Relaxed structures: Cmcm TiSi2(010) on Fd-3m MgAl2O4(100)

5 cells of TiSi2(010) on 2 of MgAl2O4(100), with [10-2] along [001]; the film is strained by +2.4% and +1.2% in the plane and −0.8% along its normal. The learned potential PET-MAD placed the film on the substrate, for up to three pairs of terminations. DFT then relaxed up to 6 Å on each side of the interface, with the rest of the substrate held and the rest of the film rigid, and the same atoms of each slab alone.

The strained slab of Cmcm TiSi2(010) alone (40 Si and 20 Ti atoms), relaxed in r2SCAN+rVV10:
60
Lattice="5.7005 5.7005 0 -5.7005 5.7005 0 0 0 25.6" pbc="T T F"
Ti 0.44 1.726 7.204
Ti -0.7 5.146 7.204
Ti 2.718 6.285 7.204
Ti -1.841 8.566 7.203
Ti 1.577 9.705 7.204
Si -1.841 2.865 7.34
Si 1.579 4.006 7.323
Si 4.999 5.146 7.325
Si -2.981 6.286 7.326
Si 0.438 7.426 7.32
Si -0.128 3.436 9.077
Si 3.289 4.576 9.075
Si -4.691 5.715 9.075
Si -1.27 6.855 9.074
Si 2.146 7.995 9.077
Ti 2.15 2.295 9.732
Ti -2.41 4.575 9.732
Ti 1.01 5.715 9.733
Ti 4.429 6.857 9.732
Ti -0.131 9.136 9.732
Si 0.439 1.726 11.689
Si -1.841 2.866 11.7
Si 1.579 4.006 11.7
Si -0.701 5.146 11.69
Si 5 5.146 11.699
Si -2.981 6.285 11.699
Si 2.719 6.286 11.69
Si 0.439 7.426 11.7
Si -1.841 8.566 11.689
Si 1.579 9.706 11.689
Ti -0.132 3.436 13.668
Ti 3.289 4.576 13.668
Ti -4.692 5.716 13.668
Ti -1.272 6.856 13.668
Ti 2.148 7.996 13.668
Si 2.149 2.296 14.262
Si -2.412 4.576 14.262
Si 1.008 5.716 14.262
Si 4.429 6.856 14.262
Si -0.132 9.136 14.262
Si 0.439 1.725 15.882
Si -0.701 5.145 15.882
Si 2.719 6.285 15.882
Si -1.842 8.565 15.882
Si 1.579 9.706 15.882
Ti -1.842 2.865 16.344
Ti 1.578 4.006 16.344
Ti 4.998 5.146 16.344
Ti -2.982 6.286 16.344
Ti 0.438 7.426 16.344
Si -0.13 3.44 18.347
Si 3.291 4.58 18.347
Si -4.69 5.721 18.347
Si -1.27 6.861 18.347
Si 2.151 8.001 18.347
Si 2.149 2.294 18.36
Si -2.411 4.575 18.36
Si 1.009 5.715 18.36
Si 4.429 6.855 18.36
Si -0.131 9.135 18.36

The interface (36 Al, 18 Mg, 72 O, 40 Si and 20 Ti atoms), relaxed in r2SCAN+rVV10:
186
Lattice="5.7005 5.7005 0 -5.7005 5.7005 0 0 0 44.8" pbc="T T F"
O 1.285 3.203 6.672
O 1.285 8.903 6.672
O -1.613 4.568 7.221
O 4.088 4.568 7.221
Al -0.041 3.941 7.306
Al -0.041 9.642 7.306
Mg -2.949 3.095 7.843
Mg 2.751 3.095 7.843
O -0.086 1.124 8.916
O -0.086 6.825 8.916
O 0.094 4.374 9.047
Al -1.517 5.614 8.955
Al 4.183 5.614 8.955
O -2.915 6.973 9.022
O 2.785 6.973 9.022
O 0.094 10.075 9.047
O -2.986 4.439 9.292
O 2.715 4.439 9.292
Al -4.354 5.754 9.28
Al 1.347 5.754 9.28
Mg 0.008 2.702 10.086
Mg 0.008 8.403 10.086
O -1.615 5.713 10.965
O 4.086 5.713 10.965
Al -2.866 4.282 11.129
Al 2.835 4.283 11.129
O -4.141 5.779 11.084
O 1.56 5.779 11.084
Al -2.831 7.149 11.109
Al 2.87 7.149 11.109
O -1.575 2.849 11.209
O 1.573 2.844 11.232
O -1.575 8.55 11.209
O 1.573 8.545 11.232
Mg -0.061 5.698 12.132
Mg 5.639 5.698 12.132
O -2.85 4.122 13.023
O 2.85 4.122 13.023
O -2.85 7.279 13.023
O 2.85 7.279 13.023
Al -1.425 2.85 13.131
Al 1.425 2.85 13.131
Al -1.425 8.551 13.131
Al 1.425 8.551 13.131
O 0 1.578 13.24
O 0 4.122 13.24
O 0 7.279 13.24
O 0 9.823 13.24
Mg -2.85 5.7 14.139
Mg 2.85 5.7 14.139
O -1.272 2.85 15.038
O 1.272 2.85 15.038
O -1.272 8.551 15.038
O 1.272 8.551 15.038
Al 0 1.425 15.147
Al 0 4.275 15.147
Al 0 7.126 15.147
Al 0 9.976 15.147
O -4.429 5.7 15.255
O -1.272 5.701 15.255
O 1.272 5.7 15.255
O 4.429 5.7 15.255
Mg -2.85 2.85 16.154
Mg 2.85 2.85 16.154
O 0 1.272 17.054
O 0 4.429 17.054
O 0 6.972 17.054
O 0 10.129 17.054
Al -4.275 5.7 17.162
Al -1.425 5.7 17.162
Al 1.425 5.7 17.162
Al 4.275 5.7 17.162
O -2.85 4.429 17.27
O 2.85 4.429 17.27
O -2.85 6.972 17.27
O 2.85 6.972 17.27
Mg 0 2.85 18.17
Mg 0 8.551 18.17
O -4.122 5.7 19.069
O -1.578 5.7 19.069
O 1.578 5.701 19.069
O 4.122 5.7 19.069
Al -2.85 4.275 19.177
Al 2.85 4.275 19.177
Al -2.85 7.126 19.177
Al 2.85 7.126 19.177
O -1.578 2.85 19.286
O 1.578 2.85 19.286
O -1.578 8.551 19.286
O 1.578 8.551 19.286
Mg 0.001 5.669 20.194
Mg 0.004 11.372 20.19
O -2.843 4.128 21.09
O 2.863 4.119 21.084
O -2.842 7.268 21.089
O 2.866 7.274 21.082
Al -1.431 2.853 21.197
Al 1.436 2.863 21.2
Al -1.429 8.541 21.198
Al 1.438 8.562 21.195
O 0.003 1.579 21.269
O -0.017 4.097 21.328
O 0.01 7.282 21.262
O -0.014 9.803 21.333
Mg -2.748 5.691 22.241
Mg 2.981 5.691 22.201
Al 0.016 1.397 23.106
O 1.295 2.825 23.076
Al 0.037 7.084 23.105
O 1.304 8.515 23.064
O -1.285 2.802 23.189
O -1.281 8.487 23.176
Al -0.041 4.24 23.291
O -1.134 5.721 23.298
O 1.361 5.661 23.292
O 4.558 5.714 23.314
Al -0.042 9.923 23.283
O -4.366 5.693 23.362
Mg -2.893 8.341 24.402
Mg 2.788 8.398 24.413
Al 1.657 5.511 25.061
O 0.324 4.307 25.195
Al -4.278 5.592 25.169
O 0.331 9.866 25.156
O 1.335 7.23 25.339
O 1.283 1.637 25.371
Si 0.008 4.072 26.89
Si 0.061 9.706 26.875
Si -2.046 2.785 26.976
Si 1.174 7.449 27.043
Si -2.062 8.561 26.986
Si 1.383 1.923 27.083
Si -2.994 5.09 27.092
Si 2.599 5.12 27.203
Si -0.988 6.335 27.174
Si 4.778 6.257 27.183
Ti 1.914 9.115 28.907
Ti -0.346 2.293 29.01
Ti 0.796 5.709 28.994
Ti -2.673 6.876 29.044
Ti 4.17 4.54 29.08
Si 1.904 3.435 29.62
Si -1.498 4.581 29.587
Si -4.946 5.689 29.559
Si 3.074 6.855 29.609
Si -0.363 7.966 29.619
Si 0.201 3.994 31.204
Si -3.22 5.136 31.178
Si 4.775 6.274 31.193
Si 1.354 7.416 31.206
Si -2.079 8.554 31.198
Ti 1.347 1.715 31.724
Ti -2.073 2.855 31.724
Ti 2.487 5.136 31.724
Ti -0.933 6.276 31.724
Ti 0.207 9.696 31.724
Si -0.363 2.285 33.696
Si 1.918 3.426 33.703
Si -1.502 4.566 33.703
Si 4.198 4.565 33.696
Si -4.923 5.706 33.703
Si 0.777 5.705 33.696
Si -2.643 6.846 33.696
Si 3.058 6.846 33.703
Si -0.362 7.986 33.703
Si 1.917 9.126 33.696
Ti 0.211 3.993 35.655
Ti -3.209 5.133 35.655
Ti 4.772 6.274 35.655
Ti 1.351 7.414 35.655
Ti -2.069 8.554 35.655
Si 1.348 1.712 36.275
Si -2.072 2.852 36.275
Si 2.488 5.132 36.275
Si -0.932 6.273 36.275
Si 0.208 9.693 36.275
Si -0.361 2.282 37.995
Si 4.199 4.562 37.995
Si 0.779 5.703 37.995
Si -2.642 6.843 37.995
Si 1.919 9.123 37.995
Ti 1.919 3.422 38.159
Ti -1.501 4.562 38.159
Ti -4.921 5.702 38.159
Ti 3.06 6.842 38.159
Ti -0.361 7.982 38.159

The strained slab of Cmcm TiSi2(010) alone (40 Si and 20 Ti atoms), relaxed in r2SCAN+rVV10:
60
Lattice="5.7005 5.7005 0 -5.7005 5.7005 0 0 0 25.6" pbc="T T F"
Si 1.465 1.705 7.23
Si -1.955 2.845 7.231
Si 0.325 3.985 7.202
Si -3.095 5.125 7.201
Si 2.605 5.125 7.23
Si -0.815 6.265 7.23
Si 4.886 6.266 7.202
Si 1.465 7.405 7.202
Si -1.955 8.546 7.201
Si 0.325 9.685 7.231
Ti -0.245 2.275 9.273
Ti 4.315 4.555 9.272
Ti 0.895 5.695 9.272
Ti -2.525 6.835 9.272
Ti 2.035 9.115 9.272
Si 2.035 3.415 9.721
Si -1.385 4.555 9.721
Si -4.806 5.695 9.721
Si 3.175 6.835 9.721
Si -0.245 7.975 9.721
Si 0.325 3.985 11.346
Si -3.095 5.125 11.346
Si 4.885 6.265 11.347
Si 1.465 7.405 11.347
Si -1.956 8.545 11.346
Ti 1.465 1.705 11.928
Ti -1.956 2.845 11.928
Ti 2.605 5.125 11.928
Ti -0.815 6.265 11.928
Ti 0.325 9.685 11.928
Si -0.245 2.275 13.901
Si 2.036 3.415 13.908
Si -1.385 4.555 13.908
Si 4.315 4.555 13.901
Si -4.805 5.695 13.908
Si 0.895 5.695 13.901
Si -2.525 6.835 13.901
Si 3.176 6.835 13.908
Si -0.244 7.976 13.908
Si 2.035 9.115 13.901
Ti 0.329 3.983 15.859
Ti -3.091 5.123 15.859
Ti 4.889 6.263 15.859
Ti 1.469 7.403 15.859
Ti -1.951 8.543 15.859
Si 1.466 1.702 16.48
Si -1.955 2.842 16.48
Si 2.606 5.122 16.48
Si -0.814 6.262 16.48
Si 0.326 9.682 16.48
Si -0.244 2.272 18.199
Si 4.317 4.552 18.199
Si 0.897 5.692 18.199
Si -2.524 6.832 18.199
Si 2.037 9.112 18.199
Ti 2.037 3.411 18.363
Ti -1.383 4.551 18.363
Ti -4.803 5.691 18.363
Ti 3.177 6.831 18.363
Ti -0.243 7.971 18.363

The interface (36 Al, 18 Mg, 72 O, 40 Si and 20 Ti atoms), relaxed in r2SCAN+rVV10:
186
Lattice="5.7005 5.7005 0 -5.7005 5.7005 0 0 0 46.08" pbc="T T F"
O 1.285 3.203 7.096
O 1.285 8.903 7.096
O -1.613 4.568 7.645
O 4.088 4.568 7.645
Al -0.041 3.941 7.73
Al -0.041 9.642 7.73
Mg -2.949 3.095 8.267
Mg 2.751 3.095 8.267
O -0.086 1.124 9.341
O -0.086 6.825 9.341
Al -1.517 5.614 9.379
Al 4.183 5.614 9.379
O -2.915 6.973 9.446
O 2.785 6.973 9.446
O 0.094 4.374 9.471
O 0.094 10.075 9.471
O -2.986 4.439 9.716
O 2.715 4.439 9.716
Al -4.354 5.754 9.705
Al 1.347 5.754 9.705
Mg 0.008 2.702 10.51
Mg 0.008 8.403 10.51
O -1.615 5.713 11.389
O 4.086 5.713 11.389
O -4.141 5.779 11.508
O 1.56 5.779 11.508
Al -2.831 7.149 11.533
Al 2.87 7.149 11.533
O -1.575 2.849 11.634
Al -2.866 4.282 11.554
Al 2.835 4.283 11.554
O -1.575 8.55 11.634
O 1.573 2.844 11.656
O 1.573 8.545 11.656
Mg -0.061 5.698 12.556
Mg 5.639 5.698 12.556
O -2.85 4.122 13.447
O 2.85 4.122 13.447
O -2.85 7.279 13.447
O 2.85 7.279 13.447
Al -1.425 2.85 13.555
Al 1.425 2.85 13.555
Al -1.425 8.551 13.555
Al 1.425 8.551 13.555
O 0 1.578 13.664
O 0 4.122 13.664
O 0 7.279 13.664
O 0 9.823 13.664
Mg -2.85 5.7 14.563
Mg 2.85 5.7 14.563
O -1.272 2.85 15.462
O 1.272 2.85 15.462
O -1.272 8.551 15.462
O 1.272 8.551 15.462
Al 0 1.425 15.571
Al 0 4.275 15.571
Al 0 7.126 15.571
Al 0 9.976 15.571
O -4.429 5.7 15.679
O -1.272 5.701 15.679
O 1.272 5.7 15.679
O 4.429 5.7 15.679
Mg -2.85 2.85 16.579
Mg 2.85 2.85 16.579
O 0 1.272 17.478
O 0 4.429 17.478
O 0 6.972 17.478
O 0 10.129 17.478
Al -4.275 5.7 17.586
Al -1.425 5.7 17.586
Al 1.425 5.7 17.586
Al 4.275 5.7 17.586
O -2.85 4.429 17.695
O 2.85 4.429 17.695
O -2.85 6.972 17.695
O 2.85 6.972 17.695
Mg 0 2.85 18.594
Mg 0 8.551 18.594
O -4.122 5.7 19.493
O -1.578 5.7 19.493
O 1.578 5.701 19.493
O 4.122 5.7 19.493
Al -2.85 4.275 19.602
Al 2.85 4.275 19.602
Al -2.85 7.126 19.602
Al 2.85 7.126 19.602
O -1.578 2.85 19.71
O 1.578 2.85 19.71
O -1.578 8.551 19.71
O 1.578 8.551 19.71
Mg -0.002 5.655 20.61
Mg 0.001 11.359 20.603
O -2.848 4.125 21.526
O 2.856 4.113 21.516
O -2.848 7.269 21.51
O 2.861 7.288 21.507
Al -1.424 2.859 21.613
Al 1.442 2.852 21.635
Al -1.427 8.543 21.607
Al 1.437 8.56 21.625
O 0.017 1.575 21.664
O 0.026 7.283 21.653
O 0.015 4.088 21.761
O 0.005 9.794 21.753
Mg 2.914 5.704 22.607
Mg -2.816 5.702 22.663
Al -0.015 1.359 23.474
Al 0.005 7.052 23.47
O -1.281 8.482 23.546
O -1.269 2.796 23.576
O 1.271 2.756 23.574
O -1.176 5.721 23.631
O 4.51 5.714 23.647
O 1.252 8.479 23.567
Al -0.063 4.27 23.716
Al -0.099 9.945 23.701
O -4.436 5.646 23.816
O 1.338 5.703 23.752
Mg -2.802 8.387 24.804
Mg 2.854 8.411 24.759
O 0.209 4.432 25.538
Al 1.904 5.249 25.46
Al -4.026 5.27 25.553
O 0.064 9.982 25.633
O 2.71 6.8 25.834
O -3.214 6.829 25.875
Si -0.639 8.826 26.84
Si 0.165 4.977 27.196
Si 3.667 6.295 27.249
Si 1.53 1.699 27.282
Si -3.026 3.902 27.25
Ti 2.65 3.984 27.897
Ti -1.967 6.243 27.895
Ti 1.426 7.359 27.879
Ti -0.821 2.801 27.992
Ti 0.298 10.879 27.95
Si 2.028 5.689 29.84
Si -0.252 6.825 29.831
Si -2.504 7.959 29.829
Si -0.25 1.135 29.907
Si 0.903 3.407 29.86
Si -1.394 4.542 29.879
Si 4.322 4.544 29.856
Si -3.658 5.686 29.863
Si 3.157 7.955 29.867
Si 0.886 9.104 29.85
Ti 1.476 1.695 31.88
Ti -3.098 3.973 31.879
Ti 0.326 5.114 31.88
Ti 3.737 6.252 31.885
Ti -0.811 8.536 31.879
Si -0.814 2.834 32.429
Si 2.606 3.974 32.429
Si -1.955 6.254 32.429
Si 1.466 7.394 32.429
Si 0.326 10.814 32.429
Si 0.895 3.405 33.998
Si 4.315 4.545 33.998
Si -3.665 5.685 33.998
Si -0.245 6.825 33.998
Si 3.175 7.965 33.998
Ti -0.245 1.126 34.553
Ti -1.385 4.547 34.553
Ti 2.036 5.687 34.553
Ti -2.525 7.967 34.553
Ti 0.896 9.107 34.553
Si 1.468 1.698 36.548
Si -3.093 3.978 36.548
Si 0.327 5.118 36.548
Si 3.748 6.258 36.548
Si -0.813 8.538 36.548
Si -0.811 2.84 36.562
Si 2.609 3.981 36.562
Si -1.951 6.261 36.562
Si 1.469 7.401 36.562
Si 0.329 10.821 36.562
Ti 0.895 3.404 38.515
Ti 4.316 4.544 38.515
Ti -3.665 5.684 38.515
Ti -0.245 6.824 38.515
Ti 3.175 7.964 38.515
Si -0.246 1.124 39.052
Si -1.386 4.544 39.052
Si 2.034 5.684 39.052
Si -2.527 7.965 39.052
Si 0.894 9.105 39.052

The strained slab of Cmcm TiSi2(010) alone (40 Si and 20 Ti atoms), relaxed in r2SCAN+rVV10:
60
Lattice="5.7005 5.7005 0 -5.7005 5.7005 0 0 0 25.6" pbc="T T F"
Si 1.482 1.702 7.064
Si -3.078 3.982 7.064
Si 0.342 5.122 7.064
Si 3.762 6.262 7.064
Si -0.798 8.542 7.064
Ti -0.798 2.842 7.508
Ti 2.622 3.982 7.508
Ti -1.938 6.262 7.508
Ti 1.482 7.402 7.508
Ti 0.342 10.823 7.508
Si -0.228 1.132 9.468
Si 0.912 3.412 9.462
Si -1.368 4.552 9.468
Si 4.332 4.552 9.462
Si -3.648 5.692 9.462
Si 2.052 5.692 9.468
Si -0.228 6.833 9.462
Si -2.508 7.973 9.468
Si 3.192 7.973 9.462
Si 0.912 9.113 9.468
Ti 1.482 1.702 11.451
Ti -3.078 3.982 11.451
Ti 0.342 5.122 11.451
Ti 3.762 6.262 11.451
Ti -0.798 8.542 11.451
Si -0.798 2.841 12.02
Si 2.622 3.982 12.02
Si -1.938 6.262 12.02
Si 1.482 7.402 12.02
Si 0.342 10.822 12.02
Si 0.911 3.413 13.589
Si 4.332 4.553 13.589
Si -3.649 5.693 13.589
Si -0.229 6.833 13.589
Si 3.192 7.973 13.589
Ti -0.228 1.134 14.144
Ti -1.368 4.554 14.144
Ti 2.052 5.694 14.144
Ti -2.508 7.975 14.144
Ti 0.912 9.115 14.144
Si 1.484 1.705 16.14
Si -3.076 3.986 16.14
Si 0.344 5.126 16.14
Si 3.764 6.266 16.14
Si -0.796 8.546 16.14
Si -0.795 2.848 16.154
Si 2.626 3.988 16.154
Si -1.935 6.268 16.154
Si 1.486 7.409 16.154
Si 0.346 10.829 16.154
Ti 0.912 3.412 18.106
Ti 4.332 4.552 18.106
Ti -3.649 5.692 18.106
Ti -0.228 6.832 18.106
Ti 3.192 7.972 18.106
Si -0.23 1.132 18.643
Si -1.37 4.552 18.643
Si 2.05 5.692 18.643
Si -2.51 7.972 18.643
Si 0.91 9.112 18.643
